Relaxed point defects in Mg2SeS (R-3m)

Each is one defect in a periodic cell, named by the atoms that it adds and removes. Nearby atoms may have rearranged, and its site needn't be the most stable one. Unless it was free, the lattice is the bulk crystal's, which may come from another functional.

Li in place of one Mg atom (LiMg23S12Se12, charge +1), loosely relaxed in r2SCAN:
48
Lattice="-7.5501 2.1795 -6.1669 -1.8875 -7.6283 -6.1669 -9.4376 1.0898 6.1669" pbc="T T T"
S -7.975 -5.85 -9.22
S -9.051 -3.987 -9.218
Mg -5.692 -5.335 -7.697
Mg -7.467 -2.259 -7.697
Mg -11.504 -2.147 -7.6
Li -9.607 -5.539 -7.389
Se -9.466 -1.153 -6.267
Se -15.058 -4.379 -6.212
Se -3.696 -4.369 -6.077
Se -11.367 -4.341 -6.113
Se -13.281 -1.125 -6.079
Se -5.634 -1.01 -6.077
Se -7.486 -4.321 -6.033
Mg -16.816 -3.167 -4.882
Mg -3.771 -6.659 -4.616
Mg -7.563 -6.539 -4.588
Mg -9.446 -3.274 -4.589
Mg -11.367 -0.021 -4.567
Mg -7.654 0.068 -4.615
Mg -13.19 -3.312 -4.513
Mg -5.64 -3.253 -4.545
S -9.556 1.025 -3.192
S -13.321 -5.457 -3.086
S -9.436 -5.444 -3.074
S -5.558 -5.444 -3.07
S -11.307 -2.206 -3.081
S -3.778 -2.175 -3.087
S -7.497 -2.087 -3.07
S -13.23 1.125 -3.081
S -15.028 -2.135 -3.038
Mg -9.385 -1.049 -1.672
Mg -11.266 2.21 -1.673
Mg -7.549 -4.354 -1.647
Mg -11.337 -4.343 -1.617
Mg -13.176 -1.065 -1.619
Mg -1.915 -1.101 -1.623
Mg -15.096 2.167 -1.619
Mg -5.729 -1.251 -1.434
Se -11.268 0.039 -0.097
Se -3.847 0.012 -0.098
Se -9.438 -3.217 -0.042
Se -7.559 -0.037 0.053
Mg -11.295 -1.976 1.452
Mg -13.026 1.024 1.453
Mg -9.415 1.107 1.598
Mg -7.58 -2.132 1.654
S -9.505 -1.176 3.081
Se -9.457 1.08 6.059
